Relaxed crystal structures

RbTaF6 (R-3), relaxed in r2SCAN+rVV10:
{"group": "R-3", "cell": {"a": 7.502, "c": 7.58}, "sites": [["Rb", "3a", 0, 0, 0], ["Ta", "3b", 0, 0, 0.5], ["F", "18f", 0.0537, 0.2264, 0.6488]]}

RaHfF6 (R-3), relaxed in r2SCAN+rVV10:
{"group": "R-3", "cell": {"a": 7.472, "c": 7.534}, "sites": [["Ra", "3a", 0, 0, 0], ["Hf", "3b", 0, 0, 0.5], ["F", "18f", 0.0586, 0.2337, 0.6644]]}

RaHfF6 (R-3m), relaxed in r2SCAN+rVV10:
{"group": "R-3m", "cell": {"a": 7.623, "c": 7.583}, "sites": [["Ra", "3a", 0, 0, 0], ["Hf", "3b", 0, 0, 0.5], ["F", "18h", 0.1192, 0.2384, 0.6625]]}

RaThF6 (R-3), relaxed in r2SCAN+rVV10:
{"group": "R-3", "cell": {"a": 7.419, "c": 7.906}, "sites": [["Ra", "3a", 0, 0, 0], ["Th", "3b", 0, 0, 0.5], ["F", "18f", 0.0361, 0.2386, 0.6942]]}

RaThF6 (R-3m), relaxed in r2SCAN+rVV10:
{"group": "R-3m", "cell": {"a": 7.79, "c": 8.13}, "sites": [["Ra", "3a", 0, 0, 0], ["Th", "3b", 0, 0, 0.5], ["F", "18h", 0.124, 0.248, 0.6812]]}

RaThF6 (R-3c), relaxed in r2SCAN+rVV10:
{"group": "R-3c", "cell": {"a": 7.463, "c": 16.1}, "sites": [["Ra", "6b", 0, 0, 0], ["Th", "6a", 0, 0, 0.25], ["F", "36f", 0.0409, 0.2409, 0.1566]]}

RaZrF6 (R-3), relaxed in r2SCAN+rVV10:
{"group": "R-3", "cell": {"a": 7.479, "c": 7.556}, "sites": [["Ra", "3a", 0, 0, 0], ["Zr", "3b", 0, 0, 0.5], ["F", "18f", 0.058, 0.234, 0.6659]]}
